Relaxed structures: Fm-3m MgSe(100) on Fd-3m Si(111)

5 cells of MgSe(100) on 6 of Si(111), with [011] along [10-1]; the film is strained by +3.5% and −0.4% in the plane and −0.7% along its normal. The learned potential PET-MAD placed the film on the substrate, for up to three pairs of terminations. DFT then relaxed up to 6 Å on each side of the interface, with the rest of the substrate held and the rest of the film rigid, and the same atoms of each slab alone.

The interface (6 H, 35 Mg, 35 Se and 96 Si atoms), relaxed in r2SCAN+rVV10:
172
Lattice="3.8403 0 0 0 19.9548 0 0 0 57.6" pbc="T T F"
H 0.012 0.006 7.133
H 1.932 3.332 7.133
H 0.012 6.657 7.133
H 1.932 9.983 7.133
H 0.012 13.309 7.133
H 1.932 16.635 7.133
Si 0.009 0.004 8.627
Si 1.929 3.33 8.627
Si 0.009 6.655 8.627
Si 1.929 9.981 8.627
Si 0.009 13.307 8.627
Si 1.929 16.633 8.627
Si 1.928 1.111 9.383
Si 0.008 4.437 9.383
Si 1.928 7.763 9.383
Si 0.008 11.088 9.383
Si 1.928 14.414 9.383
Si 0.008 17.74 9.383
Si 1.929 1.112 11.732
Si 0.009 4.438 11.732
Si 1.929 7.764 11.732
Si 0.009 11.09 11.732
Si 1.929 14.415 11.732
Si 0.009 17.741 11.732
Si 0.01 2.22 12.512
Si 1.93 5.546 12.512
Si 0.01 8.872 12.512
Si 1.93 12.198 12.512
Si 0.01 15.523 12.512
Si 1.93 18.849 12.512
Si 0 2.217 14.858
Si 1.92 5.543 14.858
Si 0 8.869 14.858
Si 1.92 12.195 14.858
Si 0 15.52 14.858
Si 1.92 18.846 14.858
Si 0 0 15.642
Si 1.92 3.326 15.642
Si 0 6.652 15.642
Si 1.92 9.977 15.642
Si 0 13.303 15.642
Si 1.92 16.629 15.642
Si 0 0 17.994
Si 1.92 3.326 17.994
Si 0 6.652 17.994
Si 1.92 9.977 17.994
Si 0 13.303 17.994
Si 1.92 16.629 17.994
Si 1.92 1.109 18.778
Si 0 4.434 18.778
Si 1.92 7.76 18.778
Si 0 11.086 18.778
Si 1.92 14.412 18.778
Si 0 17.738 18.778
Si 1.92 1.109 21.13
Si 0 4.434 21.13
Si 1.92 7.76 21.13
Si 0 11.086 21.13
Si 1.92 14.412 21.13
Si 0 17.738 21.13
Si 0 2.217 21.913
Si 1.92 5.543 21.913
Si 0 8.869 21.913
Si 1.92 12.195 21.913
Si 0 15.52 21.913
Si 1.92 18.846 21.913
Si 0 2.217 24.265
Si 1.92 5.543 24.265
Si 0 8.869 24.265
Si 1.92 12.195 24.265
Si 0 15.52 24.265
Si 1.92 18.846 24.265
Si 0 0 25.049
Si 1.92 3.326 25.049
Si 0 6.652 25.049
Si 1.92 9.977 25.049
Si 0 13.303 25.049
Si 1.92 16.629 25.049
Si 3.837 0.016 27.415
Si 1.915 3.298 27.416
Si 3.834 6.659 27.363
Si 1.92 9.99 27.443
Si 0.003 13.281 27.411
Si 1.923 16.628 27.389
Si 3.834 4.454 28.136
Si 1.913 7.746 28.135
Si 1.924 14.409 28.15
Si 0.003 17.748 28.151
Si 1.916 1.079 28.275
Si 0 11.09 28.304
Si 3.829 4.409 30.474
Si 1.91 7.817 30.454
Si 1.987 14.485 30.48
Si 0.01 17.683 30.496
Si 1.913 1.18 30.667
Si 0.005 11.017 30.741
Si 1.907 5.579 31.177
Si 1.929 12.303 31.338
Si 1.928 18.804 31.26
Si 3.83 2.299 31.449
Si 3.83 8.735 31.43
Si 0.076 15.518 31.385
Se 1.896 5.549 33.614
Se 1.921 18.122 33.626
Se 1.914 12.986 33.698
Mg 2.771 15.552 33.706
Mg 3.795 3.429 33.874
Mg 3.794 7.674 33.87
Mg 3.8 11.228 34.27
Mg 3.804 19.846 34.291
Se 1.87 9.477 34.407
Se 1.87 1.644 34.45
Se 3.614 15.533 36.434
Se 3.762 7.446 36.847
Mg 1.834 1.684 36.946
Se 3.762 3.672 36.86
Mg 1.837 9.438 36.92
Se 3.766 11.637 36.926
Mg 1.829 13.481 36.858
Mg 1.823 17.566 36.877
Se 3.762 19.409 36.927
Mg 1.842 5.558 36.957
Se 1.824 1.562 39.581
Mg 3.744 3.557 39.581
Se 1.824 5.553 39.581
Mg 3.744 7.548 39.581
Se 1.824 9.544 39.581
Mg 3.744 11.539 39.581
Se 1.824 13.535 39.581
Mg 3.744 15.53 39.581
Se 1.824 17.526 39.581
Mg 3.744 19.521 39.581
Mg 1.824 1.562 42.288
Se 3.744 3.557 42.288
Mg 1.824 5.553 42.288
Se 3.744 7.548 42.288
Mg 1.824 9.544 42.288
Se 3.744 11.539 42.288
Mg 1.824 13.535 42.288
Se 3.744 15.53 42.288
Mg 1.824 17.526 42.288
Se 3.744 19.521 42.288
Se 1.824 1.562 44.994
Mg 3.744 3.557 44.994
Se 1.824 5.553 44.994
Mg 3.744 7.548 44.994
Se 1.824 9.544 44.994
Mg 3.744 11.539 44.994
Se 1.824 13.535 44.994
Mg 3.744 15.53 44.994
Se 1.824 17.526 44.994
Mg 3.744 19.521 44.994
Se 3.744 3.554 47.661
Se 3.744 7.545 47.661
Se 3.744 11.536 47.661
Se 3.744 15.527 47.661
Se 3.744 19.518 47.661
Mg 1.828 1.564 47.759
Mg 1.828 5.555 47.759
Mg 1.828 9.546 47.759
Mg 1.828 13.537 47.759
Mg 1.828 17.528 47.759
Mg 3.745 3.556 50.271
Mg 3.745 7.547 50.271
Mg 3.745 11.538 50.271
Mg 3.745 15.529 50.271
Mg 3.745 19.52 50.271
Se 1.825 1.555 50.475
Se 1.825 5.546 50.475
Se 1.825 9.537 50.475
Se 1.825 13.528 50.475
Se 1.825 17.519 50.475

The strained slab of Fm-3m MgSe(100) alone (35 Mg and 35 Se atoms), relaxed in r2SCAN+rVV10:
70
Lattice="3.8403 0 0 0 19.9548 0 0 0 30.24" pbc="T T F"
Se 1.823 1.553 6.912
Se 1.823 5.544 6.912
Se 1.823 9.535 6.912
Se 1.823 13.526 6.912
Se 1.823 17.517 6.912
Mg 3.742 3.55 7.138
Mg 3.742 7.541 7.138
Mg 3.742 11.531 7.138
Mg 3.742 15.523 7.138
Mg 3.742 19.513 7.138
Mg 1.824 1.554 9.647
Mg 1.824 5.545 9.647
Mg 1.824 9.536 9.647
Mg 1.824 13.527 9.647
Mg 1.824 17.518 9.647
Se 3.743 3.549 9.737
Se 3.743 7.54 9.737
Se 3.743 11.531 9.737
Se 3.743 15.522 9.737
Se 3.743 19.513 9.737
Se 1.824 1.556 12.414
Mg 3.744 3.551 12.414
Se 1.824 5.547 12.414
Mg 3.744 7.542 12.414
Se 1.824 9.537 12.414
Mg 3.744 11.533 12.414
Se 1.824 13.528 12.414
Mg 3.744 15.524 12.414
Se 1.824 17.519 12.414
Mg 3.744 19.515 12.414
Mg 1.824 1.556 15.12
Se 3.744 3.551 15.12
Mg 1.824 5.547 15.12
Se 3.744 7.542 15.12
Mg 1.824 9.537 15.12
Se 3.744 11.533 15.12
Mg 1.824 13.528 15.12
Se 3.744 15.524 15.12
Mg 1.824 17.519 15.12
Se 3.744 19.515 15.12
Se 1.824 1.556 17.826
Mg 3.744 3.551 17.826
Se 1.824 5.547 17.826
Mg 3.744 7.542 17.826
Se 1.824 9.537 17.826
Mg 3.744 11.533 17.826
Se 1.824 13.528 17.826
Mg 3.744 15.524 17.826
Se 1.824 17.519 17.826
Mg 3.744 19.515 17.826
Se 3.744 3.547 20.493
Se 3.744 7.538 20.493
Se 3.744 11.529 20.493
Se 3.744 15.52 20.493
Se 3.744 19.511 20.493
Mg 1.828 1.558 20.591
Mg 1.828 5.549 20.591
Mg 1.828 9.54 20.591
Mg 1.828 13.531 20.591
Mg 1.828 17.522 20.591
Mg 3.745 3.55 23.103
Mg 3.745 7.541 23.103
Mg 3.745 11.532 23.103
Mg 3.745 15.523 23.103
Mg 3.745 19.514 23.103
Se 1.825 1.549 23.308
Se 1.825 5.54 23.308
Se 1.825 9.531 23.308
Se 1.825 13.522 23.308
Se 1.825 17.513 23.308
